Relaxed structures from a DFT study of interstitial H near the interface of HfO2/SiO2 on Si(001)

They can include metastable forms and reference structures, such as a clean host or a free molecule. Learned potentials proposed many of the starting structures, and made any amorphous part.

A periodic cell (H5Hf33O130Si122, net moment 1 μB), relaxed in r2SCAN:
290
Lattice="10.8885 0 0 0 10.8885 0 1.0762 -0.3654 37.9438" pbc="T T T"
O 2.862 2.732 0.13
O 8.326 8.115 0.184
Si 9.47 9.27 0.25
Si 4.042 3.857 0.274
Si 1.599 1.736 0.407
Si 2.012 7.049 0.363
Si 4.111 9.389 0.405
Si 7.208 6.973 0.483
Si 7.52 1.8 0.554
Si 9.191 3.581 0.591
Si 0.251 8.15 1.529
Si 2.835 0.054 1.601
Si 5.684 2.783 1.64
Si 8.494 0.023 1.702
Si 3.038 5.465 1.708
Si 5.642 8.198 1.731
Si 0.11 2.768 1.843
Si 8.317 5.387 1.784
Si 4.28 1.38 2.964
Si 9.794 6.797 2.986
Si 1.539 9.533 2.987
Si 7.043 9.576 3.035
Si 6.936 4.105 3.147
Si 1.57 4.161 3.06
Si 4.352 6.806 3.118
Si 9.793 1.297 3.183
Si 5.638 0.03 4.374
Si 2.938 2.741 4.366
Si 8.358 2.709 4.431
Si 0.223 5.493 4.431
Si 2.921 8.191 4.376
Si 8.413 8.169 4.358
Si 5.655 5.469 4.524
Si 0.266 10.839 4.483
Si 1.617 1.374 5.78
Si 6.989 1.366 5.774
Si 4.26 4.084 5.793
Si 9.742 4.094 5.767
Si 1.577 6.848 5.775
Si 7.067 6.839 5.796
Si 4.294 9.545 5.755
Si 9.744 9.501 5.787
Si 8.371 0 7.106
Si 0.223 2.73 7.124
Si 5.645 2.732 7.133
Si 2.919 5.474 7.128
Si 5.671 8.193 7.13
Si 2.961 0.019 7.154
Si 8.402 5.452 7.157
Si 0.214 8.162 7.157
Si 4.323 1.381 8.521
Si 9.727 1.363 8.471
Si 1.571 4.116 8.486
Si 7.007 4.085 8.494
Si 4.303 6.812 8.488
Si 9.753 6.81 8.534
Si 1.579 9.53 8.496
Si 7.037 9.55 8.498
Si 11.066 -0.019 9.829
Si 8.357 2.709 9.848
Si 2.961 2.785 9.835
Si 5.705 0.027 9.866
Si 5.656 5.449 9.86
Si 11.107 5.442 9.881
Si 2.959 8.181 9.856
Si 8.377 8.182 9.874
Si 1.569 1.382 11.078
Si 9.692 4.086 11.196
Si 1.594 6.817 11.218
Si 6.997 6.822 11.22
Si 4.363 9.54 11.197
Si 7.04 1.36 11.286
Si 4.324 4.106 11.272
Si 9.716 9.539 11.269
Si 2.979 0.089 12.407
Si 11.065 2.656 12.44
Si 2.971 5.512 12.612
Si 8.349 5.469 12.573
Si 5.688 8.184 12.633
Si 11.119 8.171 12.579
Si 8.341 -0.035 12.704
Si 5.689 2.731 12.654
Si 1.533 4.037 13.722
Si 1.679 9.604 13.745
Si 4.296 1.317 13.936
Si 9.792 1.33 13.946
Si 9.741 6.818 13.94
Si 7.019 4.131 14.023
Si 4.262 6.921 14.051
Si 7.009 9.484 14.16
Si 2.637 2.514 15.074
Si 10.942 5.183 15.084
Si 0.571 0.175 15.165
Si 8.723 2.979 15.194
Si 3.287 8.772 15.23
Si 5.102 10.402 15.248
Si 5.856 5.769 15.318
Si 8.246 7.85 15.469
O 1.612 1.356 15.612
O 9.842 4.09 15.693
O 7.067 6.765 15.779
H 0.845 5.811 16.165
O 3.043 3.338 16.416
O 8.119 2.224 16.512
O 11.211 10.206 16.547
H 5.378 -0.054 16.649
O 5.108 5.411 16.723
O 2.508 8.638 16.702
O 8.915 8.116 16.956
H 10.5 1.57 17.311
Si 1.296 9.349 17.542
O 6.425 3.543 17.935
Si 7.822 2.731 18.02
Si 2.566 3.397 17.961
O 10.017 5.926 17.985
O 1.038 3.982 18.076
Si 5.282 4.666 18.137
Si 9.785 7.517 18.199
O 11.231 8.243 18.24
O 9.18 3.502 18.508
O 2.668 1.916 18.579
O 3.788 4.247 18.643
Si 10.474 4.507 18.645
O 1.963 10.272 18.691
O 7.444 1.498 18.967
O 5.923 5.596 19.301
Si 2.063 0.77 19.528
O 9.001 7.754 19.63
O 11.45 1.285 19.9
O 6.658 10.077 19.987
O 10.705 4.757 20.216
Si 7.525 0.551 20.259
O 9.121 0.264 20.446
Si 6.374 5.201 20.81
O 2.929 0.59 20.876
Si 10.382 1.042 21.062
O 7.819 4.543 21.08
Si 9.19 8.002 21.226
Hf 5.99 8.809 21.319
O 5.274 4.164 21.438
O 6.373 6.672 21.517
O 7.068 1.22 21.649
O 10.361 8.964 21.59
O 3.243 5.767 21.667
Hf 9.707 4.475 21.83
O 10.022 2.428 21.902
O 4.137 8.241 21.885
O 9.313 6.591 22.079
O 7.85 8.582 22.056
O 2.841 3.151 22.17
Si 3.879 4.374 22.195
O 1.539 7.704 22.157
O 11.035 0.29 22.343
Si 3.004 7.194 22.374
O 5.382 10.288 22.58
Hf 3.14 1.043 22.79
O 11.283 4.822 23.146
Hf 0.684 9.243 23.129
Hf 7.575 6.647 23.335
O 2.576 9.965 23.291
Hf 6.57 0.86 23.538
O 4.894 1.968 23.585
O 1.582 1.822 23.737
O 6.462 5.018 23.821
O 3.832 4.609 23.852
Hf 10.427 1.549 23.963
O 8.4 1.992 24.008
O 8.851 4.875 23.951
O 3.338 7.216 24.049
O 5.872 7.626 24.042
Hf 4.43 9.204 24.129
Hf 1.837 3.837 24.175
Hf 10.422 6.041 24.735
O 11.453 7.837 24.664
O 10.627 10.611 24.738
O 8.723 7.462 24.789
O 6.214 10.156 24.893
Hf 7.495 3.616 25.014
Hf 5.032 5.933 24.985
O 3.709 0.344 25.059
O 10.991 3.082 25.261
O 6.573 1.681 25.547
O 1.372 5.489 25.467
Hf 4.533 2.208 25.722
O 2.708 3.019 25.901
O 5.579 4.02 25.932
Hf 2.148 7.325 26.012
O 3.708 8.78 26.032
O 6.692 6.28 26.324
O 3.752 6.031 26.509
O 8.595 9.777 26.524
O 9.781 6.002 26.609
Hf 6.811 -0.237 26.758
Hf 8.291 7.594 26.785
Hf 10.514 10.427 26.792
O 1.448 0.783 26.851
O 7.988 3.765 26.906
O 1.273 9.127 26.87
Hf 3.013 10.481 26.906
O 9.916 1.46 27.034
Hf 0.931 2.722 27.159
O 4.683 0.898 27.353
O 6.486 8.824 27.557
Hf 6.502 4.923 27.893
O 9.966 7.952 28.02
O 1.936 6.91 28.071
O 7.258 1.14 28.192
O 10.382 3.921 28.203
O 2.233 3.798 28.32
Hf 8.868 2.502 28.378
O 4.897 3.675 28.455
Hf 3.371 5.478 28.494
O 8.015 6.179 28.549
Hf 9.948 5.862 28.751
O 5.216 6.396 28.848
O 2.765 9.726 28.867
O 10.612 10.34 28.875
Hf 0.827 8.519 28.977
Hf 5.589 1.885 29.205
O 0.917 1.874 29.348
O 7.291 3.477 29.404
Hf 5.757 8.336 29.389
O 5.401 10.493 29.661
O 3.719 1.513 29.897
O 11.061 6.943 30.113
Hf 2.348 2.977 30.201
O 9.27 1.887 30.273
O 2.897 5.119 30.381
O 7.373 8.21 30.368
Hf 3.597 10.37 30.521
Hf 10.892 0.497 30.585
O 9.53 4.672 30.74
O 4.397 8.478 30.889
O 0.915 9.368 30.885
O 5.844 2.507 31.237
Hf 7.921 3.251 31.394
O 1.935 0.864 31.605
O 1.048 3.694 31.654
Si 7.703 8.41 31.937
Si 10.569 4.51 31.958
O 3.496 3.387 32.069
O 7.064 4.934 32.074
Hf 11.157 7.874 32.137
O 9.165 7.85 32.199
O 9.873 0.098 32.276
O 2.388 7.218 32.257
O 7.454 9.958 32.309
Si 4.824 2.602 32.511
Hf 2.507 5.19 32.459
O 7.801 1.713 32.627
O 11.228 5.821 32.622
O 3.199 9.842 32.698
O 6.494 7.596 32.756
Si 8.4 0.252 32.92
O 4.25 1.12 32.882
O 4.717 5.949 32.943
Si 2.736 0.48 32.992
Hf 4.048 7.958 32.957
O 9.751 3.598 33.062
Si 6.367 5.943 33.091
O 5.435 3.317 33.844
O 11.189 8.724 33.927
O 1.915 0.782 34.314
O 2.429 5.204 34.421
O 8.254 0.07 34.543
O 7.178 5.839 34.505
Si 9.973 3.443 34.724
O 3.406 7.623 34.814
O 11.499 2.887 35.064
O 9.249 7.471 35.237
O 3.479 2.543 35.325
O 8.778 2.516 35.253
O 9.63 4.918 35.278
Si 1.947 1.961 35.439
Si 5.106 2.8 35.372
Si 2.433 6.458 35.439
Si 10.746 8.142 35.358
O 6.19 1.571 35.52
Si 8.477 6.064 35.468
Si 7.804 1.245 35.556
O 11.814 6.984 35.728
O 5.436 3.809 36.612
O 10.801 9.228 36.597
O 1.857 1.273 36.904
O 2.864 5.89 36.902
O 7.858 5.997 36.969
O 8.154 0.784 37.054
H 5.837 9.595 37.138
H 10.755 3.64 37.207
O 4.106 7.887 37.871

A periodic cell (H5Hf33O130Si122, net moment 1 μB), relaxed in r2SCAN:
290
Lattice="10.8885 0 0 0 10.8885 0 1.0762 -0.3654 37.9438" pbc="T T T"
O 2.906 2.72 0.124
O 8.375 8.099 0.186
Si 9.505 9.269 0.249
Si 4.076 3.857 0.267
Si 1.637 1.732 0.404
Si 2.053 7.049 0.356
Si 4.164 9.377 0.395
Si 7.56 1.798 0.548
Si 7.246 6.968 0.488
Si 9.241 3.575 0.586
Si 0.301 8.155 1.522
Si 2.887 0.045 1.585
Si 5.732 2.787 1.633
Si 8.538 0.022 1.698
Si 3.082 5.464 1.702
Si 5.691 8.197 1.737
Si 0.16 2.767 1.847
Si 8.368 5.381 1.778
Si 4.34 1.368 2.948
Si 9.853 6.79 2.974
Si 1.6 9.525 2.981
Si 7.101 9.57 3.036
Si 6.995 4.097 3.145
Si 1.63 4.153 3.061
Si 4.407 6.796 3.115
Si 9.849 1.288 3.181
Si 5.7 0.026 4.369
Si 3.007 2.728 4.355
Si 8.421 2.701 4.431
Si 0.286 5.492 4.424
Si 2.984 8.184 4.374
Si 8.48 8.162 4.351
Si 5.719 5.462 4.52
Si 0.333 10.832 4.476
Si 1.692 1.362 5.771
Si 7.058 1.353 5.773
Si 4.337 4.062 5.784
Si 9.816 4.087 5.762
Si 1.646 6.838 5.773
Si 7.141 6.828 5.788
Si 4.366 9.534 5.75
Si 9.818 9.488 5.778
Si 8.451 -0.013 7.098
Si 0.309 2.725 7.112
Si 5.727 2.724 7.136
Si 2.993 5.449 7.111
Si 5.75 8.182 7.122
Si 3.039 0.01 7.151
Si 8.48 5.446 7.155
Si 0.288 8.156 7.157
Si 9.818 1.355 8.449
Si 4.405 1.371 8.519
Si 1.658 4.099 8.489
Si 7.103 4.07 8.498
Si 4.39 6.774 8.458
Si 9.837 6.798 8.535
Si 1.661 9.52 8.493
Si 7.126 9.531 8.492
Si 5.801 0.018 9.85
Si 11.154 -0.01 9.819
Si 8.48 2.703 9.845
Si 3.054 2.776 9.849
Si 3.043 8.13 9.815
Si 0.306 5.428 9.883
Si 5.746 5.431 9.855
Si 8.465 8.166 9.884
Si 1.648 1.387 11.092
Si 4.459 9.478 11.12
Si 9.81 4.071 11.226
Si 1.69 6.79 11.215
Si 7.097 6.784 11.226
Si 7.16 1.352 11.26
Si 4.429 4.094 11.287
Si 9.815 9.54 11.255
Si 3.063 -0.002 12.311
Si 11.193 2.678 12.516
Si 5.838 2.72 12.646
Si 8.451 5.432 12.607
Si 3.071 5.501 12.633
Si 5.778 8.173 12.598
Si 11.217 8.159 12.557
Si 8.449 -0.032 12.694
Si 1.779 9.577 13.725
Si 4.482 1.147 13.755
Si 1.749 3.983 13.823
Si 9.798 6.869 13.882
Si 9.884 1.332 13.966
Si 4.357 6.932 14.032
Si 7.144 4.1 14.096
Si 7.113 9.461 14.114
Si 2.936 2.314 14.949
Si 0.678 0.169 15.125
Si 3.362 8.759 15.243
Si 5.214 10.347 15.221
Si 8.881 2.968 15.294
Si 5.952 5.794 15.3
Si 8.343 7.87 15.44
O 1.757 1.33 15.545
O 7.189 6.763 15.742
O 10.043 4.047 15.756
Si 0.671 4.702 15.752
H 0.598 6.165 15.929
O 3.658 2.885 16.301
O 11.26 10.239 16.514
H 5.48 0.007 16.581
O 8.315 2.225 16.644
O 5.173 5.555 16.716
O 2.548 8.656 16.704
O 8.928 8.245 16.932
O 1.557 4.187 17.043
Si 1.312 9.36 17.522
Si 2.803 3.324 17.61
O 6.123 3.322 17.572
O 9.805 5.975 17.937
Si 7.54 2.691 17.987
Si 5.283 4.621 18.02
H 10.702 3.514 18.103
Si 9.746 7.58 18.179
O 11.234 8.238 18.197
O 2.422 2.038 18.482
O 3.788 4.248 18.505
O 8.399 3.828 18.749
Si 9.872 4.529 18.696
O 1.946 10.32 18.665
O 7.204 1.45 18.935
O 6.049 5.346 19.243
Si 1.956 0.851 19.463
O 8.983 7.822 19.619
O 11.319 1.255 19.855
O 6.548 10.055 20.006
O 10.425 4.824 20.178
Si 7.382 0.55 20.253
O 8.989 0.32 20.427
O 2.847 0.73 20.806
Si 6.28 5.162 20.83
Si 10.276 1.056 21.046
Si 9.129 8.03 21.225
Hf 5.874 8.801 21.341
O 5.133 4.163 21.419
O 7.687 4.615 21.38
O 6.201 6.679 21.427
O 6.938 1.245 21.634
O 10.253 9.036 21.612
O 3.136 5.805 21.666
O 9.946 2.452 21.884
Hf 9.638 4.487 21.894
O 4.003 8.284 21.87
O 7.753 8.547 22.03
O 9.285 6.63 22.09
O 2.716 3.199 22.192
Si 3.762 4.413 22.201
O 1.418 7.726 22.174
O 10.95 0.329 22.333
Si 2.889 7.229 22.378
O 5.273 10.318 22.58
Hf 3.05 1.083 22.743
Hf 11.48 9.285 23.141
O 11.217 4.854 23.155
Hf 7.49 6.618 23.259
O 2.485 10.016 23.262
Hf 6.471 0.879 23.529
O 4.79 1.989 23.581
O 1.508 1.834 23.746
O 6.369 5.03 23.836
O 3.741 4.65 23.856
Hf 10.35 1.569 23.962
O 8.319 2.003 23.994
O 8.781 4.883 23.971
O 3.238 7.258 24.05
O 5.781 7.639 23.971
Hf 4.331 9.238 24.13
Hf 1.758 3.852 24.195
Hf 10.335 6.08 24.73
O 11.357 7.878 24.681
O 10.554 10.635 24.737
O 8.596 7.446 24.759
O 6.139 10.167 24.882
Hf 7.411 3.629 25.01
Hf 4.957 5.971 24.984
O 3.64 0.344 25.073
O 10.916 3.094 25.266
O 6.488 1.698 25.533
O 1.281 5.517 25.473
Hf 4.452 2.221 25.721
O 2.631 3.039 25.911
O 5.497 4.036 25.94
Hf 2.066 7.344 26.015
O 3.637 8.791 26.038
O 6.593 6.311 26.332
O 3.667 6.046 26.504
O 8.526 9.79 26.505
O 9.697 6.032 26.602
Hf 6.742 -0.223 26.745
Hf 8.208 7.607 26.763
Hf 10.443 10.44 26.796
O 1.38 0.797 26.857
O 7.912 3.783 26.9
O 1.205 9.147 26.877
Hf 2.945 10.495 26.917
O 9.848 1.473 27.038
Hf 0.861 2.736 27.169
O 4.614 0.92 27.357
O 6.421 8.845 27.554
Hf 6.424 4.937 27.89
O 9.893 7.974 28.015
O 1.863 6.929 28.076
O 7.193 1.158 28.176
O 10.308 3.943 28.196
O 2.163 3.822 28.323
Hf 8.798 2.522 28.374
O 4.827 3.692 28.47
Hf 3.3 5.503 28.493
O 7.939 6.198 28.543
Hf 9.872 5.886 28.745
O 5.146 6.415 28.846
O 2.701 9.737 28.875
O 10.547 10.36 28.878
Hf 11.644 8.536 28.979
Hf 5.53 1.899 29.202
O 0.864 1.895 29.351
O 7.23 3.496 29.403
Hf 5.712 8.348 29.391
O 5.347 10.502 29.656
O 3.665 1.522 29.901
O 10.989 6.96 30.112
Hf 2.304 2.994 30.199
O 9.21 1.9 30.265
O 2.846 5.134 30.384
O 7.327 8.223 30.374
Hf 3.546 10.378 30.523
Hf 10.84 0.515 30.585
O 9.481 4.679 30.746
O 4.354 8.488 30.89
O 11.744 9.381 30.885
O 5.799 2.512 31.235
Hf 7.87 3.262 31.392
O 1.886 0.872 31.611
O 1.006 3.703 31.654
Si 7.66 8.429 31.942
Si 10.526 4.517 31.959
O 3.458 3.4 32.071
O 7.028 4.947 32.083
Hf 11.114 7.883 32.138
O 9.122 7.873 32.211
O 9.829 0.118 32.276
O 2.349 7.226 32.257
O 7.408 9.978 32.31
Si 4.783 2.61 32.511
Hf 2.464 5.2 32.462
O 7.758 1.731 32.636
O 11.187 5.829 32.619
O 3.156 9.849 32.696
O 6.455 7.612 32.766
Si 8.357 0.269 32.921
O 4.208 1.127 32.878
Si 2.694 0.487 32.993
O 4.686 5.96 32.955
Hf 4.011 7.966 32.956
O 9.725 3.601 33.07
Si 6.336 5.958 33.103
O 5.412 3.315 33.841
O 11.171 8.726 33.929
O 1.892 0.788 34.326
O 2.398 5.212 34.423
O 8.228 0.077 34.544
O 7.159 5.856 34.512
Si 9.958 3.449 34.728
O 3.376 7.636 34.816
O 11.485 2.893 35.072
O 9.236 7.481 35.244
O 8.766 2.521 35.264
O 3.466 2.555 35.329
O 9.615 4.925 35.28
Si 1.936 1.97 35.447
Si 5.095 2.806 35.373
Si 2.414 6.465 35.443
Si 10.735 8.148 35.362
O 6.178 1.577 35.532
Si 8.464 6.073 35.472
Si 7.792 1.25 35.564
O 11.796 6.987 35.743
O 5.441 3.823 36.603
O 10.807 9.241 36.595
O 1.869 1.28 36.914
O 2.869 5.897 36.899
O 7.862 6.004 36.98
O 8.16 0.782 37.058
H 5.897 9.577 37.129
H 10.809 3.642 37.206
O 4.167 7.868 37.859

A periodic cell (H5Hf33O130Si122, net moment 1 μB), relaxed in r2SCAN:
290
Lattice="10.8885 0 0 0 10.8885 0 1.0762 -0.3654 37.9438" pbc="T T T"
O 2.857 2.728 0.112
O 8.323 8.107 0.171
Si 4.036 3.852 0.283
Si 9.463 9.266 0.264
Si 1.596 1.733 0.411
Si 2.006 7.048 0.378
Si 4.104 9.383 0.416
Si 7.204 6.97 0.493
Si 7.513 1.796 0.569
Si 9.182 3.575 0.602
Si 0.243 8.145 1.542
Si 2.827 0.049 1.609
Si 8.483 0.016 1.713
Si 5.674 2.777 1.65
Si 3.03 5.459 1.718
Si 5.635 8.192 1.74
Si 0.105 2.762 1.848
Si 8.309 5.383 1.793
Si 4.27 1.375 2.975
Si 9.784 6.791 2.998
Si 1.53 9.53 2.998
Si 7.035 9.569 3.048
Si 1.562 4.155 3.071
Si 4.345 6.801 3.128
Si 9.786 1.292 3.191
Si 6.926 4.101 3.157
Si 5.628 0.024 4.383
Si 2.928 2.734 4.377
Si 8.349 2.703 4.436
Si 0.214 5.487 4.44
Si 2.913 8.187 4.383
Si 8.405 8.162 4.37
Si 5.645 5.463 4.534
Si 0.257 10.834 4.494
Si 1.607 1.369 5.792
Si 6.982 1.36 5.782
Si 4.251 4.076 5.804
Si 9.731 4.087 5.775
Si 1.569 6.843 5.783
Si 7.058 6.832 5.807
Si 4.284 9.539 5.765
Si 9.736 9.494 5.798
Si 8.361 -0.008 7.111
Si 0.211 2.724 7.13
Si 5.637 2.725 7.137
Si 2.909 5.467 7.132
Si 5.659 8.186 7.136
Si 2.951 0.013 7.161
Si 8.391 5.444 7.162
Si 0.205 8.155 7.164
Si 4.314 1.375 8.525
Si 9.714 1.357 8.475
Si 1.558 4.112 8.491
Si 6.997 4.078 8.5
Si 4.291 6.805 8.491
Si 9.741 6.803 8.537
Si 1.57 9.523 8.503
Si 7.026 9.541 8.503
Si 11.052 -0.024 9.823
Si 8.346 2.702 9.845
Si 2.953 2.781 9.827
Si 5.689 0.014 9.864
Si 5.643 5.441 9.857
Si 11.094 5.439 9.88
Si 2.95 8.172 9.852
Si 8.365 8.172 9.871
Si 1.563 1.375 11.065
Si 9.682 4.077 11.19
Si 1.582 6.816 11.217
Si 6.985 6.811 11.218
Si 4.353 9.521 11.196
Si 7.026 1.351 11.278
Si 4.31 4.1 11.268
Si 9.702 9.533 11.262
Si 2.962 0.072 12.379
Si 11.066 2.653 12.41
Si 8.337 5.453 12.548
Si 5.666 2.718 12.635
Si 2.959 5.509 12.599
Si 5.673 8.174 12.62
Si 11.106 8.173 12.57
Si 8.327 -0.048 12.681
Si 1.523 4.033 13.71
Si 1.668 9.605 13.742
Si 4.267 1.299 13.906
Si 9.795 1.316 13.9
Si 9.721 6.808 13.914
Si 7.002 4.115 13.999
Si 4.238 6.924 14.04
Si 6.997 9.475 14.141
Si 2.619 2.496 15.038
Si 10.918 5.175 15.05
Si 0.556 0.185 15.148
Si 8.736 2.977 15.115
Si 3.278 8.779 15.211
Si 5.086 10.395 15.213
Si 5.845 5.762 15.268
Si 8.224 7.835 15.424
O 1.556 1.394 15.641
O 9.831 4.076 15.706
O 7.051 6.751 15.763
H 0.796 5.803 16.154
O 3.108 3.3 16.386
O 8.198 2.178 16.483
H 5.366 -0.049 16.614
O 11.167 10.248 16.562
O 5.133 5.379 16.704
O 2.487 8.667 16.698
O 8.881 8.073 16.941
Si 1.256 9.35 17.513
Si 7.834 2.651 17.948
Si 2.686 3.358 17.928
O 6.639 3.684 17.964
O 9.965 5.876 18.032
O 1.191 4.054 18.102
Si 5.367 4.703 18.124
Si 9.752 7.51 18.177
O 11.212 8.199 18.193
O 9.479 3.245 18.5
O 2.647 1.884 18.558
O 3.934 4.13 18.642
H 10.013 2.433 18.665
Si 10.676 4.596 18.681
O 1.869 10.256 18.719
O 7.481 1.484 18.952
O 5.926 5.648 19.31
Si 2.005 0.766 19.514
O 8.997 7.758 19.622
O 11.374 1.344 19.844
O 6.653 10.084 19.982
Si 7.515 0.545 20.274
O 10.77 4.748 20.254
O 9.115 0.278 20.458
Si 6.403 5.215 20.804
O 2.834 0.608 20.882
O 7.856 4.539 21.003
Si 10.375 1.054 21.083
Si 9.194 8.014 21.218
Hf 5.992 8.806 21.321
O 5.308 4.18 21.442
O 6.411 6.676 21.526
O 7.051 1.251 21.633
O 10.372 8.97 21.578
O 3.26 5.767 21.662
O 10.02 2.446 21.902
Hf 9.708 4.493 21.868
O 4.142 8.238 21.85
O 9.312 6.599 22.065
O 7.863 8.604 22.054
O 2.868 3.157 22.166
Si 3.906 4.38 22.196
O 1.548 7.699 22.153
O 11.051 0.302 22.336
Si 3.017 7.196 22.367
O 5.394 10.29 22.573
Hf 3.139 1.052 22.793
O 11.302 4.835 23.147
Hf 0.696 9.239 23.126
O 2.584 9.964 23.28
Hf 7.588 6.681 23.355
Hf 6.579 0.868 23.54
O 4.905 1.972 23.58
O 1.586 1.835 23.733
O 6.485 5.04 23.818
O 3.851 4.618 23.852
O 8.87 4.88 23.931
Hf 10.437 1.554 23.99
O 8.411 1.994 23.997
O 3.357 7.229 24.04
O 5.883 7.65 24.036
Hf 4.432 9.224 24.138
Hf 1.856 3.848 24.182
O 11.47 7.838 24.662
O 10.642 10.61 24.733
Hf 10.438 6.045 24.753
O 8.75 7.474 24.798
O 6.214 10.173 24.896
O 3.708 0.351 25.047
Hf 7.497 3.621 25.016
Hf 5.046 5.945 24.987
O 11.001 3.097 25.262
O 6.584 1.695 25.538
O 1.391 5.496 25.47
Hf 4.539 2.211 25.719
O 2.716 3.027 25.902
O 5.588 4.029 25.919
Hf 2.165 7.333 26.021
O 3.721 8.79 26.035
O 6.709 6.288 26.316
O 3.768 6.042 26.507
O 8.6 9.788 26.523
O 9.798 6.005 26.618
Hf 6.809 -0.233 26.769
O 1.454 0.79 26.843
Hf 8.302 7.607 26.8
Hf 10.519 10.431 26.8
O 8 3.774 26.899
O 1.283 9.133 26.87
Hf 3.017 10.489 26.914
O 9.922 1.467 27.02
Hf 0.942 2.729 27.173
O 4.701 0.896 27.342
O 6.503 8.823 27.559
Hf 6.515 4.932 27.894
O 9.975 7.962 28.023
O 1.958 6.923 28.073
O 7.269 1.15 28.187
O 10.39 3.927 28.202
O 2.245 3.806 28.32
Hf 8.879 2.506 28.381
O 4.91 3.687 28.446
Hf 3.387 5.483 28.501
O 8.024 6.193 28.547
Hf 9.956 5.864 28.766
O 5.232 6.401 28.845
O 2.768 9.744 28.872
O 10.621 10.35 28.872
Hf 0.837 8.525 28.985
Hf 5.601 1.898 29.206
O 0.925 1.882 29.336
O 7.306 3.489 29.398
Hf 5.767 8.342 29.396
O 5.417 10.502 29.653
O 3.729 1.525 29.882
O 11.077 6.944 30.108
Hf 2.354 2.983 30.206
O 9.282 1.896 30.268
O 2.909 5.122 30.379
O 7.381 8.213 30.37
Hf 3.616 10.383 30.526
Hf 10.901 0.503 30.59
O 9.54 4.685 30.734
O 4.404 8.489 30.885
O 0.908 9.374 30.887
O 5.848 2.522 31.23
Hf 7.929 3.261 31.401
O 1.943 0.874 31.593
O 1.051 3.701 31.651
Si 7.711 8.411 31.942
Si 10.574 4.519 31.959
O 3.5 3.39 32.068
O 7.066 4.942 32.068
O 9.173 7.846 32.193
Hf 11.165 7.882 32.156
O 9.878 0.109 32.272
O 2.395 7.223 32.255
O 7.465 9.96 32.307
Si 4.83 2.608 32.511
Hf 2.516 5.196 32.471
O 7.801 1.713 32.612
O 11.236 5.827 32.622
O 3.198 9.847 32.688
O 6.498 7.6 32.755
Si 8.404 0.257 32.922
O 4.258 1.117 32.854
O 4.719 5.955 32.94
Si 2.74 0.487 32.988
Hf 4.05 7.964 32.969
O 9.746 3.606 33.053
Si 6.37 5.946 33.095
O 5.438 3.318 33.843
O 11.183 8.736 33.933
O 1.916 0.789 34.303
O 2.436 5.211 34.422
O 8.256 0.077 34.541
O 7.18 5.841 34.503
Si 9.972 3.447 34.725
O 3.406 7.625 34.813
O 11.499 2.89 35.05
O 8.772 2.52 35.237
O 9.246 7.474 35.229
O 3.479 2.544 35.306
O 9.631 4.924 35.268
Si 1.947 1.964 35.44
Si 5.106 2.801 35.379
Si 10.74 8.149 35.369
O 6.189 1.569 35.51
Si 8.476 6.067 35.476
Si 2.432 6.461 35.451
Si 7.803 1.249 35.562
O 11.81 6.986 35.712
O 5.434 3.808 36.614
O 10.8 9.228 36.605
O 1.857 1.273 36.898
O 2.857 5.894 36.908
O 7.856 5.995 36.971
O 8.157 0.79 37.055
H 5.828 9.59 37.147
H 10.732 3.623 37.207
O 4.1 7.882 37.871
